Relaxed structures from a DFT study of Ge on W's site in free-standing monolayer 2H-WS2

They can include metastable forms and reference structures, such as a clean host or a free molecule. Learned potentials proposed many of the starting structures, and made any amorphous part.

A slab (GeS72W35, charge +2), relaxed in r2SCAN+rVV10:
108
Lattice="19.0199 0 0 -9.5099 16.4717 0 0 0 19" pbc="T T F"
S 6.351 1.835 7.936
S 9.512 1.834 7.933
S 12.674 1.834 7.939
S -1.593 4.647 7.91
S 1.595 4.648 7.908
S 4.764 4.582 7.936
S 7.929 4.578 7.938
S 11.095 4.577 7.939
S 14.259 4.581 7.938
S -3.174 7.336 7.936
S 0.001 7.346 7.938
S 3.177 7.337 7.935
S 6.345 7.32 7.933
S 9.512 7.319 7.938
S 12.679 7.319 7.933
S -4.743 10.054 7.935
S -1.579 10.069 7.932
S 1.582 10.07 7.932
S 4.746 10.055 7.936
S 7.925 10.058 7.937
S 11.097 10.058 7.937
S -6.281 12.768 7.908
S -3.147 12.8 7.937
S 0.002 12.807 7.932
S 3.151 12.8 7.939
S 6.283 12.768 7.911
S -4.687 15.53 7.908
S 4.69 15.53 7.912
S -1.567 15.554 7.935
S 1.571 15.555 7.937
S 3.162 1.826 7.956
S 15.861 1.825 7.96
S 0 1.91 7.98
S 9.51 12.824 7.959
S -7.856 15.517 7.979
S 7.856 15.517 7.982
Ge 0 0 9.493
W 9.511 0.007 9.502
W 4.76 2.748 9.498
W 7.933 2.746 9.501
W 11.09 2.746 9.503
W 14.263 2.748 9.502
W -1.605 2.878 9.498
W 1.608 2.877 9.496
W -3.175 5.511 9.502
W 0.002 5.515 9.5
W 3.178 5.511 9.5
W 6.345 5.497 9.501
W 9.512 5.491 9.502
W 12.679 5.497 9.503
W 4.761 8.234 9.502
W 7.923 8.231 9.502
W 11.1 8.231 9.502
W 14.262 8.234 9.502
W -1.588 8.252 9.502
W 1.591 8.252 9.502
W -6.325 10.967 9.5
W -3.157 10.971 9.502
W 0.001 10.982 9.503
W 3.16 10.97 9.503
W 6.327 10.966 9.502
W 9.511 10.978 9.5
W -7.82 13.642 9.496
W 7.823 13.642 9.499
W -4.733 13.715 9.499
W -1.568 13.723 9.502
W 1.571 13.723 9.503
W 4.735 13.715 9.502
W -6.214 16.426 9.495
W 6.215 16.425 9.5
W -3.148 16.468 9.499
W 3.151 16.468 9.503
S 3.16 1.824 11.035
S 15.865 1.824 11.039
S 0.002 1.907 11.011
S 9.513 12.827 11.038
S -7.857 15.519 11.01
S 7.861 15.519 11.012
S 6.348 1.834 11.063
S 9.511 1.835 11.071
S 12.674 1.835 11.067
S -1.591 4.645 11.09
S 1.596 4.644 11.088
S 4.763 4.58 11.063
S 7.928 4.577 11.065
S 11.094 4.578 11.067
S 14.26 4.581 11.066
S -3.173 7.336 11.068
S 0.002 7.344 11.065
S 3.177 7.335 11.067
S 6.344 7.319 11.071
S 9.512 7.319 11.066
S 12.679 7.32 11.072
S -4.744 10.056 11.067
S -1.579 10.069 11.073
S 1.582 10.069 11.073
S 4.747 10.054 11.068
S 7.926 10.059 11.065
S 11.097 10.06 11.065
S -6.284 12.771 11.089
S -3.15 12.801 11.064
S 0.001 12.807 11.073
S 3.151 12.8 11.066
S 6.286 12.77 11.092
S -4.691 15.531 11.088
S 4.692 15.53 11.092
S -1.57 15.555 11.067
S 1.571 15.555 11.069

A slab (GeS72W35, charge +2, net moment 2 μB), relaxed in r2SCAN+rVV10:
108
Lattice="19.0199 0 0 -9.5099 16.4717 0 0 0 19" pbc="T T F"
S 3.171 1.834 7.944
S 6.351 1.83 7.932
S 9.51 1.828 7.931
S 12.677 1.832 7.936
S -1.59 4.638 7.909
S 1.597 4.628 7.914
S 4.764 4.578 7.932
S 7.929 4.574 7.934
S 11.095 4.571 7.937
S 14.259 4.57 7.935
S -3.176 7.327 7.935
S 0 7.338 7.935
S 3.176 7.33 7.932
S 6.344 7.315 7.93
S 9.51 7.312 7.933
S 12.678 7.315 7.93
S -4.751 10.054 7.932
S -1.584 10.067 7.93
S 1.582 10.064 7.931
S 4.747 10.051 7.932
S 7.923 10.051 7.933
S 11.097 10.051 7.932
S -6.305 12.777 7.915
S -3.156 12.8 7.934
S -0.003 12.805 7.93
S 3.151 12.797 7.937
S 6.297 12.769 7.916
S 9.503 12.802 7.945
S -4.711 15.537 7.915
S 4.695 15.524 7.911
S -1.575 15.553 7.932
S 1.574 15.553 7.937
S 15.873 1.812 7.959
S -0.005 1.908 7.97
S -7.885 15.53 7.971
S 7.852 15.516 7.972
W 9.508 0.002 9.5
W 4.767 2.748 9.497
W 7.932 2.743 9.499
W 11.09 2.738 9.5
W 14.267 2.74 9.501
W 1.625 2.847 9.497
W -1.603 2.873 9.499
W 0.002 5.507 9.498
W 3.178 5.505 9.498
W 6.344 5.491 9.498
W 9.511 5.486 9.499
W 12.681 5.492 9.5
W 15.844 5.495 9.499
W -1.588 8.247 9.498
W 1.589 8.242 9.499
W 4.76 8.229 9.499
W 7.923 8.226 9.498
W 11.097 8.225 9.498
W 14.259 8.231 9.498
W -3.166 10.971 9.498
W -0.001 10.978 9.499
W 3.163 10.969 9.5
W 6.328 10.961 9.499
W 9.51 10.963 9.497
W 12.687 10.965 9.497
W 7.854 13.635 9.498
W -7.865 13.652 9.495
W -4.741 13.714 9.496
W -1.577 13.722 9.499
W 1.571 13.718 9.5
W 4.738 13.711 9.5
W 6.217 16.418 9.501
W -6.249 16.45 9.494
W -3.156 16.468 9.497
W 3.159 16.469 9.501
Ge 9.505 16.47 9.49
S 3.17 1.832 11.047
S 15.875 1.813 11.043
S -0.003 1.905 11.022
S 9.505 12.803 11.048
S -7.886 15.531 11.015
S 7.855 15.517 11.023
S 6.349 1.83 11.064
S 9.509 1.829 11.069
S 12.677 1.832 11.066
S -1.589 4.638 11.089
S 1.597 4.627 11.082
S 4.764 4.577 11.063
S 7.928 4.574 11.064
S 11.095 4.572 11.062
S 14.259 4.572 11.065
S -3.176 7.327 11.062
S 0 7.338 11.061
S 3.176 7.329 11.065
S 6.344 7.314 11.067
S 9.51 7.313 11.064
S 12.678 7.317 11.068
S -4.752 10.055 11.064
S -1.585 10.067 11.067
S 1.582 10.064 11.067
S 4.747 10.05 11.066
S 7.924 10.051 11.064
S 11.097 10.052 11.063
S -6.306 12.779 11.076
S -3.158 12.8 11.061
S -0.004 12.804 11.068
S 3.151 12.796 11.063
S 6.299 12.769 11.083
S -4.713 15.537 11.077
S 4.695 15.523 11.091
S -1.578 15.553 11.065
S 1.573 15.552 11.064

A slab (GeS72W35, net moment 2 μB), relaxed in r2SCAN+rVV10:
108
Lattice="19.0199 0 0 -9.5099 16.4717 0 0 0 19" pbc="T T F"
S 3.188 1.841 7.948
S 6.356 1.832 7.936
S 9.516 1.833 7.934
S 12.677 1.829 7.938
S -1.585 4.626 7.917
S 1.599 4.629 7.919
S 4.765 4.588 7.936
S 7.932 4.579 7.933
S 11.099 4.577 7.936
S 14.266 4.576 7.939
S -3.171 7.33 7.934
S 0.002 7.338 7.936
S 3.174 7.336 7.93
S 6.345 7.323 7.933
S 9.514 7.322 7.935
S 12.682 7.321 7.933
S -4.746 10.059 7.933
S -1.582 10.067 7.931
S 1.579 10.067 7.931
S 4.743 10.056 7.932
S 7.923 10.063 7.935
S 11.097 10.065 7.937
S -6.295 12.786 7.915
S -3.153 12.804 7.935
S -0.001 12.806 7.931
S 3.147 12.798 7.935
S 6.286 12.772 7.918
S -4.702 15.542 7.918
S 4.694 15.53 7.92
S -1.569 15.552 7.931
S 1.571 15.551 7.934
S 15.86 1.823 7.959
S 0.015 1.884 7.989
S 9.509 12.823 7.957
S -7.872 15.543 7.988
S 7.845 15.51 7.984
Ge 0.008 0.005 9.502
W 9.511 0 9.499
W 7.936 2.749 9.497
W 11.097 2.746 9.499
W 14.262 2.745 9.502
W -1.603 2.846 9.502
W 1.634 2.838 9.499
W 4.771 2.754 9.497
W -3.167 5.507 9.5
W 0.006 5.513 9.499
W 3.176 5.519 9.497
W 6.35 5.497 9.496
W 9.514 5.493 9.497
W 12.683 5.495 9.499
W -4.754 8.236 9.498
W -1.586 8.246 9.498
W 1.59 8.247 9.498
W 4.756 8.236 9.497
W 7.927 8.236 9.497
W 11.1 8.236 9.497
W -6.324 10.975 9.498
W -3.161 10.975 9.498
W -0.002 10.98 9.498
W 3.158 10.971 9.499
W 6.32 10.964 9.499
W 9.508 10.978 9.499
W 7.836 13.648 9.502
W -7.847 13.659 9.5
W -4.733 13.72 9.498
W -1.573 13.724 9.498
W 1.571 13.721 9.5
W 4.724 13.708 9.502
W 6.229 16.433 9.504
W -6.235 16.468 9.499
W -3.142 16.462 9.498
W 3.146 16.462 9.502
S 3.19 1.841 11.049
S 15.86 1.825 11.046
S 0.017 1.885 11.014
S 9.511 12.821 11.043
S -7.87 15.542 11.012
S 7.846 15.509 11.022
S 6.356 1.832 11.058
S 9.514 1.833 11.063
S 12.675 1.83 11.064
S -1.584 4.628 11.084
S 1.601 4.63 11.079
S 4.766 4.588 11.058
S 7.932 4.579 11.06
S 11.098 4.578 11.06
S 14.266 4.579 11.062
S -3.171 7.332 11.063
S 0.003 7.339 11.061
S 3.175 7.336 11.065
S 6.345 7.323 11.061
S 9.514 7.322 11.059
S 12.681 7.322 11.063
S -4.746 10.06 11.062
S -1.583 10.067 11.066
S 1.579 10.067 11.066
S 4.743 10.054 11.064
S 7.923 10.061 11.061
S 11.098 10.065 11.059
S -6.294 12.785 11.082
S -3.153 12.804 11.06
S -0.003 12.805 11.066
S 3.145 12.796 11.065
S 6.286 12.769 11.084
S -4.701 15.542 11.078
S 4.693 15.529 11.085
S -1.57 15.552 11.065
S 1.569 15.551 11.066

A slab (GeS72W35), relaxed in r2SCAN+rVV10:
108
Lattice="19.0199 0 0 -9.5099 16.4717 0 0 0 19" pbc="T T F"
S 6.343 1.83 7.941
S 9.51 1.83 7.939
S 12.668 1.828 7.938
S 15.847 1.843 7.946
S -1.592 4.631 7.92
S 4.756 4.577 7.941
S 7.924 4.575 7.942
S 11.093 4.576 7.941
S 14.26 4.581 7.943
S 1.592 4.661 7.906
S -3.174 7.336 7.936
S -0.001 7.348 7.94
S 3.175 7.342 7.938
S 6.341 7.32 7.939
S 9.51 7.317 7.94
S 12.678 7.319 7.938
S -4.744 10.056 7.936
S -1.58 10.069 7.936
S 1.583 10.073 7.936
S 4.747 10.061 7.936
S 7.918 10.056 7.938
S 11.099 10.057 7.942
S -6.301 12.78 7.923
S -3.148 12.796 7.939
S 0.004 12.805 7.936
S 3.155 12.802 7.937
S 6.308 12.783 7.927
S 9.518 12.795 7.941
S -4.678 15.52 7.907
S -1.565 15.55 7.938
S 4.71 15.539 7.925
S 1.576 15.551 7.936
S 3.142 1.816 7.973
S 0.019 1.915 7.983
S -7.842 15.533 7.981
S 7.883 15.537 7.987
W 9.515 -0.001 9.503
W 4.753 2.743 9.501
W 7.927 2.743 9.503
W 11.091 2.746 9.503
W 14.255 2.743 9.5
W -1.638 2.84 9.498
W 1.588 2.9 9.498
W -3.17 5.516 9.501
W 0.004 5.522 9.501
W 3.172 5.517 9.501
W 6.339 5.493 9.503
W 9.509 5.489 9.504
W 12.676 5.494 9.503
W -4.756 8.235 9.503
W -1.59 8.25 9.503
W 4.758 8.241 9.503
W 7.924 8.231 9.503
W 11.096 8.229 9.503
W 1.588 8.254 9.503
W -6.318 10.969 9.502
W -3.161 10.97 9.503
W 0.001 10.981 9.504
W 3.164 10.977 9.503
W 6.323 10.968 9.501
W 9.504 10.971 9.501
W 11.136 13.634 9.498
W -4.726 13.714 9.501
W -1.568 13.719 9.503
W 1.578 13.722 9.503
W 4.733 13.714 9.5
W 7.888 13.666 9.498
W -6.208 16.396 9.498
Ge -9.503 16.462 9.495
W -3.146 16.46 9.501
W 3.149 16.464 9.501
W 6.264 16.456 9.498
S 3.14 1.815 11.024
S 0.019 1.913 11.01
S -7.844 15.534 11.012
S 7.885 15.538 11.005
S 6.341 1.829 11.063
S 9.51 1.831 11.067
S 12.67 1.828 11.065
S 15.849 1.842 11.051
S -1.591 4.627 11.08
S 4.755 4.576 11.062
S 7.924 4.574 11.065
S 11.093 4.576 11.066
S 14.261 4.579 11.061
S 1.591 4.658 11.094
S -3.174 7.334 11.07
S -0.001 7.346 11.065
S 3.175 7.34 11.067
S 6.341 7.32 11.067
S 9.51 7.318 11.066
S 12.678 7.319 11.068
S -4.746 10.057 11.07
S -1.581 10.068 11.071
S 1.584 10.072 11.072
S 4.748 10.062 11.069
S 7.918 10.058 11.065
S 11.098 10.059 11.061
S -6.303 12.782 11.077
S -3.149 12.797 11.066
S 0.004 12.806 11.072
S 3.158 12.803 11.068
S 6.31 12.785 11.072
S 9.518 12.797 11.056
S -4.681 15.52 11.093
S 4.713 15.54 11.075
S -1.566 15.551 11.067
S 1.577 15.551 11.069

A slab (GeS72W35, net moment 2 μB), relaxed in r2SCAN+rVV10:
108
Lattice="19.0199 0 0 -9.5099 16.4717 0 0 0 19" pbc="T T F"
S 0 2.012 7.769
S -1.61 4.667 7.831
S 1.61 4.668 7.829
S 3.185 1.788 7.902
S 6.349 1.818 7.909
S 9.511 1.824 7.91
S 12.673 1.818 7.912
S 15.836 1.787 7.906
S 4.768 4.581 7.891
S 7.93 4.574 7.91
S 11.092 4.573 7.912
S 14.253 4.58 7.894
S -3.184 7.35 7.9
S 6.349 7.329 7.92
S 9.511 7.325 7.93
S 12.672 7.328 7.921
S 0 7.369 7.881
S 3.184 7.351 7.898
S -4.764 10.075 7.936
S -1.589 10.084 7.916
S 1.59 10.084 7.916
S 4.765 10.076 7.936
S -3.176 12.806 7.944
S 0.001 12.812 7.924
S 3.177 12.807 7.946
S -4.732 15.52 7.937
S -1.579 15.546 7.922
S 1.581 15.546 7.924
S 4.733 15.521 7.941
S 7.93 10.07 7.964
S 11.089 10.07 7.963
S -6.358 12.813 7.981
S 6.358 12.814 7.983
S 9.509 12.806 8.02
S -7.947 15.607 8.125
S 7.946 15.606 8.126
W 1.588 2.835 9.349
W -1.586 2.834 9.351
W -3.175 5.51 9.447
W 0 5.523 9.414
W 3.176 5.511 9.445
W 9.51 -0.001 9.481
W 7.928 2.741 9.472
W 11.093 2.741 9.473
W 4.758 2.751 9.454
W 14.264 2.75 9.459
W 6.34 5.489 9.469
W 9.51 5.486 9.479
W 12.681 5.489 9.471
W -4.756 8.236 9.484
W -1.586 8.248 9.464
W 1.587 8.248 9.463
W 4.757 8.237 9.483
W 7.925 8.224 9.501
W 11.096 8.223 9.502
W -6.329 10.968 9.526
W -3.167 10.974 9.497
W 0 10.983 9.484
W 3.167 10.974 9.497
W 6.329 10.968 9.526
W -4.743 13.712 9.528
W -1.578 13.721 9.494
W 1.578 13.721 9.495
W 4.744 13.713 9.531
W -6.236 16.447 9.54
W 6.237 16.446 9.544
W -3.154 16.463 9.488
W 3.155 16.463 9.492
W 9.51 10.956 9.55
W 11.11 13.65 9.605
W 7.91 13.651 9.607
Ge 9.51 16.014 9.849
S 0.001 1.769 10.792
S 6.336 1.841 11.033
S 9.509 1.832 11.04
S 12.684 1.841 11.037
S 3.133 1.872 10.988
S 15.889 1.871 10.992
S -1.566 4.589 10.983
S 1.568 4.588 10.981
S 4.746 4.577 11.018
S 7.921 4.569 11.034
S 11.098 4.569 11.036
S 14.274 4.578 11.021
S -3.161 7.317 11.03
S 0.001 7.319 11.012
S 3.162 7.317 11.028
S 6.332 7.302 11.048
S 12.688 7.303 11.049
S -1.576 10.055 11.047
S 1.577 10.055 11.047
S 9.51 7.299 11.058
S -4.737 10.043 11.068
S 4.738 10.043 11.068
S 7.911 10.028 11.088
S 11.109 10.029 11.088
S -6.293 12.761 11.124
S -3.144 12.794 11.069
S 0 12.803 11.057
S 3.144 12.793 11.07
S 6.294 12.76 11.125
S -4.677 15.54 11.1
S 4.678 15.54 11.103
S -1.569 15.557 11.051
S 1.568 15.557 11.053
S 9.51 12.745 11.159
S -7.748 15.497 11.228
S 7.749 15.496 11.231

A slab (GeS72W35, charge +1, net moment 1 μB), relaxed in r2SCAN+rVV10:
108
Lattice="19.0199 0 0 -9.5099 16.4717 0 0 0 19" pbc="T T F"
S 6.349 1.832 7.936
S 9.51 1.832 7.933
S 12.671 1.831 7.935
S -1.592 4.627 7.916
S 1.594 4.632 7.915
S 4.762 4.581 7.937
S 7.927 4.576 7.937
S 11.093 4.576 7.936
S 14.258 4.579 7.936
S -3.175 7.331 7.934
S -0.001 7.338 7.938
S 3.174 7.332 7.935
S 6.342 7.319 7.934
S 9.51 7.318 7.937
S 12.677 7.319 7.933
S -4.749 10.056 7.934
S -1.583 10.066 7.932
S 1.581 10.067 7.932
S 4.746 10.056 7.935
S 7.921 10.057 7.936
S 11.095 10.058 7.937
S -6.299 12.779 7.917
S -3.155 12.801 7.937
S -0.001 12.806 7.932
S 3.152 12.8 7.936
S 6.296 12.776 7.918
S -4.701 15.535 7.915
S 4.703 15.535 7.918
S -1.572 15.553 7.934
S 1.572 15.553 7.934
S 3.169 1.829 7.955
S 15.851 1.831 7.951
S 0.006 1.891 7.98
S 9.512 12.81 7.952
S -7.868 15.53 7.98
S 7.866 15.522 7.978
W 9.51 0.002 9.499
Ge 19.018 -0.001 9.499
W 7.931 2.745 9.5
W 11.091 2.745 9.499
W 14.254 2.748 9.499
W -1.619 2.845 9.5
W 4.765 2.75 9.5
W 1.615 2.854 9.5
W -3.174 5.506 9.5
W 0.001 5.509 9.5
W 3.175 5.509 9.5
W 6.343 5.495 9.5
W 9.51 5.49 9.5
W 12.677 5.494 9.5
W -1.589 8.245 9.5
W 1.588 8.246 9.5
W 4.757 8.234 9.5
W 7.923 8.231 9.5
W 11.097 8.231 9.5
W 14.261 8.233 9.5
W -6.328 10.969 9.5
W -3.164 10.972 9.5
W -0.002 10.98 9.5
W 3.161 10.973 9.5
W 6.327 10.966 9.5
W 9.507 10.969 9.5
W -7.855 13.646 9.5
W -4.738 13.717 9.5
W -1.574 13.723 9.5
W 1.574 13.722 9.5
W 4.733 13.713 9.5
W 7.852 13.651 9.5
W -6.23 16.442 9.5
W 6.238 16.445 9.499
W -3.151 16.466 9.5
W 3.151 16.467 9.499
S 3.169 1.829 11.045
S 15.851 1.831 11.048
S 0.006 1.891 11.02
S 9.512 12.811 11.049
S -7.868 15.531 11.02
S 7.866 15.522 11.021
S 6.349 1.832 11.064
S 9.511 1.831 11.066
S 12.671 1.831 11.064
S -1.592 4.626 11.083
S 1.594 4.632 11.085
S 4.762 4.581 11.064
S 7.927 4.576 11.064
S 11.093 4.576 11.063
S 14.259 4.579 11.063
S -3.175 7.33 11.065
S -0.001 7.338 11.062
S 3.174 7.333 11.066
S 6.342 7.319 11.067
S 9.51 7.318 11.064
S 12.678 7.319 11.066
S -4.748 10.056 11.065
S -1.583 10.066 11.067
S 1.58 10.067 11.067
S 4.746 10.056 11.066
S 7.921 10.057 11.065
S 11.096 10.058 11.063
S -6.299 12.779 11.083
S -3.155 12.801 11.062
S -0.001 12.806 11.067
S 3.151 12.8 11.064
S 6.296 12.776 11.082
S -4.701 15.535 11.085
S 4.703 15.535 11.081
S -1.572 15.553 11.065
S 1.573 15.553 11.065

A slab (GeS72W35, charge +1, net moment 3 μB), relaxed in r2SCAN+rVV10:
108
Lattice="19.0199 0 0 -9.5099 16.4717 0 0 0 19" pbc="T T F"
S 3.168 1.829 7.95
S 6.346 1.831 7.935
S 9.508 1.83 7.933
S 12.67 1.831 7.935
S -1.595 4.624 7.917
S 1.591 4.624 7.917
S 4.76 4.579 7.934
S 7.925 4.575 7.935
S 11.091 4.575 7.935
S 14.256 4.579 7.935
S -3.177 7.329 7.934
S -0.002 7.337 7.936
S 3.172 7.329 7.934
S 6.34 7.318 7.932
S 9.508 7.316 7.935
S 12.676 7.318 7.932
S -4.751 10.056 7.934
S -1.585 10.066 7.932
S 1.58 10.066 7.932
S 4.746 10.055 7.934
S 7.921 10.056 7.935
S 11.094 10.056 7.935
S -6.302 12.778 7.918
S -3.157 12.801 7.937
S -0.002 12.807 7.933
S 3.152 12.8 7.937
S 6.298 12.778 7.919
S -4.71 15.536 7.918
S 4.705 15.536 7.919
S -1.577 15.554 7.935
S 1.572 15.554 7.935
S 15.849 1.827 7.951
S -0.002 1.889 7.975
S 9.507 12.81 7.95
S -7.874 15.524 7.976
S 7.869 15.524 7.976
W 9.508 0.002 9.5
Ge 19.016 -0.001 9.499
W 4.764 2.75 9.499
W 7.928 2.744 9.499
W 11.088 2.744 9.499
W 14.253 2.749 9.5
W -1.618 2.841 9.5
W 1.615 2.841 9.5
W -3.177 5.504 9.499
W -0.002 5.508 9.499
W 3.173 5.504 9.499
W 6.341 5.493 9.498
W 9.508 5.489 9.499
W 12.675 5.493 9.499
W -1.59 8.244 9.499
W 1.586 8.243 9.499
W 4.756 8.232 9.499
W 7.921 8.229 9.499
W 11.095 8.23 9.499
W 14.259 8.232 9.499
W -6.332 10.968 9.499
W -3.166 10.972 9.499
W -0.002 10.979 9.499
W 3.161 10.972 9.5
W 6.327 10.967 9.5
W 9.508 10.967 9.5
W -7.859 13.649 9.5
W 7.855 13.649 9.501
W -4.741 13.715 9.5
W -1.578 13.722 9.5
W 1.573 13.722 9.5
W 4.736 13.715 9.501
W -6.242 16.449 9.5
W 6.238 16.448 9.501
W -3.157 16.467 9.5
W 3.152 16.467 9.5
S 3.168 1.829 11.05
S 15.849 1.828 11.05
S -0.002 1.89 11.025
S -7.873 15.524 11.024
S 7.87 15.525 11.026
S 6.346 1.832 11.064
S 9.508 1.831 11.066
S 12.67 1.832 11.064
S -1.595 4.625 11.082
S 1.591 4.625 11.081
S 4.76 4.579 11.063
S 7.925 4.575 11.062
S 11.091 4.575 11.062
S 14.256 4.58 11.064
S -3.177 7.329 11.064
S -0.002 7.337 11.062
S 3.173 7.329 11.064
S 6.34 7.317 11.065
S 9.508 7.316 11.062
S 12.676 7.318 11.065
S -4.751 10.055 11.064
S -1.585 10.066 11.066
S 1.58 10.065 11.066
S 4.746 10.055 11.064
S 7.921 10.055 11.064
S 11.094 10.055 11.064
S -6.302 12.778 11.082
S -3.157 12.8 11.062
S -0.003 12.806 11.067
S 3.152 12.8 11.063
S 6.298 12.777 11.082
S 9.508 12.809 11.051
S -4.71 15.536 11.082
S 4.704 15.536 11.083
S -1.576 15.554 11.065
S 1.571 15.554 11.065

A slab (GeS72W35, charge +1, net moment 1 μB), relaxed in r2SCAN+rVV10:
108
Lattice="19.0199 0 0 -9.5099 16.4717 0 0 0 19" pbc="T T F"
S 0.005 2.023 7.744
S -1.609 4.694 7.788
S 1.619 4.666 7.804
S 3.195 1.796 7.892
S 6.352 1.819 7.894
S 9.511 1.824 7.887
S 12.676 1.817 7.88
S 15.858 1.767 7.864
S 4.777 4.581 7.873
S 7.934 4.575 7.89
S 11.093 4.574 7.888
S 14.254 4.578 7.86
S 6.353 7.33 7.901
S 9.512 7.326 7.91
S 12.671 7.331 7.898
S -3.187 7.354 7.877
S 0.002 7.373 7.857
S 3.188 7.352 7.876
S -4.773 10.083 7.919
S -1.596 10.088 7.895
S 1.588 10.085 7.896
S 4.765 10.073 7.918
S 7.932 10.07 7.949
S 11.086 10.074 7.95
S -3.188 12.814 7.931
S -0.007 12.813 7.905
S 3.17 12.8 7.925
S -4.749 15.53 7.935
S -1.588 15.549 7.906
S 1.576 15.545 7.903
S 4.715 15.503 7.913
S -6.379 12.833 7.981
S 6.361 12.804 7.974
S 9.51 12.811 8.016
S 7.918 15.581 8.118
S -7.996 15.662 8.148
W 1.612 2.844 9.342
W -1.553 2.859 9.285
W 11.098 2.738 9.448
W 14.277 2.744 9.418
W 4.767 2.754 9.444
W -3.177 5.502 9.417
W 0.003 5.522 9.387
W 3.181 5.513 9.423
W 12.686 5.488 9.445
W -1.587 8.249 9.44
W 1.588 8.247 9.442
W 9.507 0.002 9.461
W 7.934 2.743 9.454
W 6.346 5.491 9.451
W 9.514 5.486 9.459
W 4.758 8.235 9.464
W 7.928 8.223 9.485
W 11.097 8.222 9.484
W 14.259 8.238 9.463
W -6.336 10.974 9.513
W -3.173 10.977 9.48
W -0.004 10.982 9.465
W 3.165 10.97 9.48
W 6.328 10.959 9.513
W 9.508 10.954 9.541
W -4.753 13.72 9.521
W -1.583 13.724 9.478
W 1.573 13.718 9.475
W 4.737 13.704 9.513
W 6.223 16.409 9.511
W -6.249 16.461 9.542
W -3.158 16.47 9.477
W 3.157 16.468 9.466
W 7.911 13.642 9.607
W 11.088 13.665 9.613
Ge 9.494 15.994 9.917
S 0.014 1.79 10.778
S 15.922 1.85 10.932
S 6.346 1.846 11.022
S 9.517 1.834 11.021
S 12.698 1.846 11.006
S 3.146 1.888 10.988
S -1.56 4.579 10.951
S 1.573 4.6 10.963
S 4.753 4.585 11.002
S 7.928 4.571 11.017
S 11.105 4.567 11.012
S 14.281 4.564 10.991
S -3.162 7.312 11.002
S 0 7.316 10.988
S 3.162 7.317 11.009
S 6.335 7.302 11.031
S 9.514 7.296 11.041
S 12.691 7.298 11.029
S -1.581 10.054 11.028
S 1.573 10.052 11.028
S -0.005 12.803 11.04
S -1.57 15.56 11.035
S 1.568 15.56 11.029
S -4.741 10.043 11.051
S 4.733 10.036 11.053
S 7.909 10.022 11.077
S 11.11 10.024 11.076
S 6.284 12.748 11.114
S -6.302 12.765 11.116
S -3.149 12.796 11.055
S 3.136 12.788 11.054
S -4.68 15.548 11.092
S 4.664 15.532 11.081
S 9.508 12.733 11.164
S 7.705 15.479 11.241
S -7.744 15.507 11.256

A slab (GeS72W35, charge +1, net moment 1 μB), relaxed in HSE06:
108
Lattice="18.9535 0 0 -9.4768 16.4142 0 0 0 19" pbc="T T F"
S 6.328 1.826 7.941
S 9.477 1.826 7.938
S 12.626 1.825 7.939
S -1.586 4.611 7.92
S 1.588 4.614 7.919
S 4.746 4.566 7.941
S 7.9 4.561 7.941
S 11.054 4.561 7.94
S 14.208 4.565 7.94
S -3.164 7.306 7.938
S 0 7.312 7.941
S 3.163 7.307 7.939
S 6.32 7.294 7.938
S 9.477 7.293 7.941
S 12.633 7.294 7.938
S -4.732 10.022 7.939
S -1.578 10.032 7.937
S 1.575 10.032 7.937
S 4.73 10.021 7.939
S 7.894 10.021 7.94
S 11.057 10.022 7.941
S -6.277 12.735 7.921
S 6.275 12.732 7.921
S -3.145 12.757 7.942
S -0.001 12.762 7.937
S 3.141 12.756 7.94
S -4.687 15.482 7.92
S -1.568 15.499 7.938
S 1.567 15.499 7.938
S 4.687 15.482 7.921
S 3.162 1.825 7.959
S 15.793 1.826 7.956
S 0.005 1.88 7.985
S 9.479 12.764 7.957
S -7.846 15.477 7.986
S 7.842 15.47 7.983
Ge -0.001 0 9.499
W 9.476 0.002 9.499
W 4.751 2.743 9.5
W 7.903 2.736 9.5
W 11.052 2.736 9.499
W 14.202 2.741 9.499
W -1.613 2.836 9.499
W 1.611 2.841 9.5
W -3.163 5.488 9.499
W 0.001 5.49 9.499
W 3.164 5.489 9.5
W 6.321 5.476 9.5
W 9.477 5.471 9.5
W 12.633 5.476 9.499
W -1.583 8.216 9.499
W 1.582 8.217 9.499
W 4.741 8.205 9.5
W 7.895 8.203 9.5
W 11.058 8.202 9.5
W 14.212 8.205 9.499
W -6.306 10.932 9.5
W -3.153 10.935 9.5
W -0.001 10.942 9.499
W 3.151 10.935 9.499
W 6.305 10.929 9.5
W 9.474 10.929 9.5
W -7.827 13.599 9.501
W 7.825 13.602 9.499
W -4.722 13.67 9.5
W -1.57 13.675 9.499
W 1.569 13.675 9.499
W 4.718 13.667 9.499
W -6.21 16.389 9.501
W -3.141 16.409 9.5
W 3.14 16.409 9.499
W 6.215 16.389 9.498
S 3.162 1.825 11.041
S 15.793 1.826 11.042
S 0.004 1.881 11.014
S 9.478 12.764 11.043
S -7.847 15.478 11.014
S 7.842 15.471 11.015
S 6.328 1.826 11.059
S 9.477 1.826 11.061
S 12.626 1.825 11.059
S -1.587 4.611 11.078
S 1.588 4.614 11.08
S 4.746 4.567 11.059
S 7.9 4.561 11.059
S 11.054 4.561 11.058
S 14.209 4.565 11.058
S -3.163 7.305 11.06
S 0 7.312 11.057
S 3.163 7.307 11.061
S 6.32 7.294 11.061
S 9.477 7.293 11.059
S 12.634 7.294 11.061
S -4.732 10.022 11.06
S -1.577 10.032 11.062
S 1.575 10.032 11.062
S 4.73 10.021 11.06
S 7.894 10.021 11.06
S 11.058 10.022 11.059
S -6.277 12.735 11.08
S 6.275 12.732 11.077
S -3.144 12.757 11.058
S -0.001 12.762 11.062
S 3.141 12.756 11.058
S -4.686 15.482 11.081
S -1.567 15.499 11.061
S 1.567 15.499 11.06
S 4.687 15.482 11.077
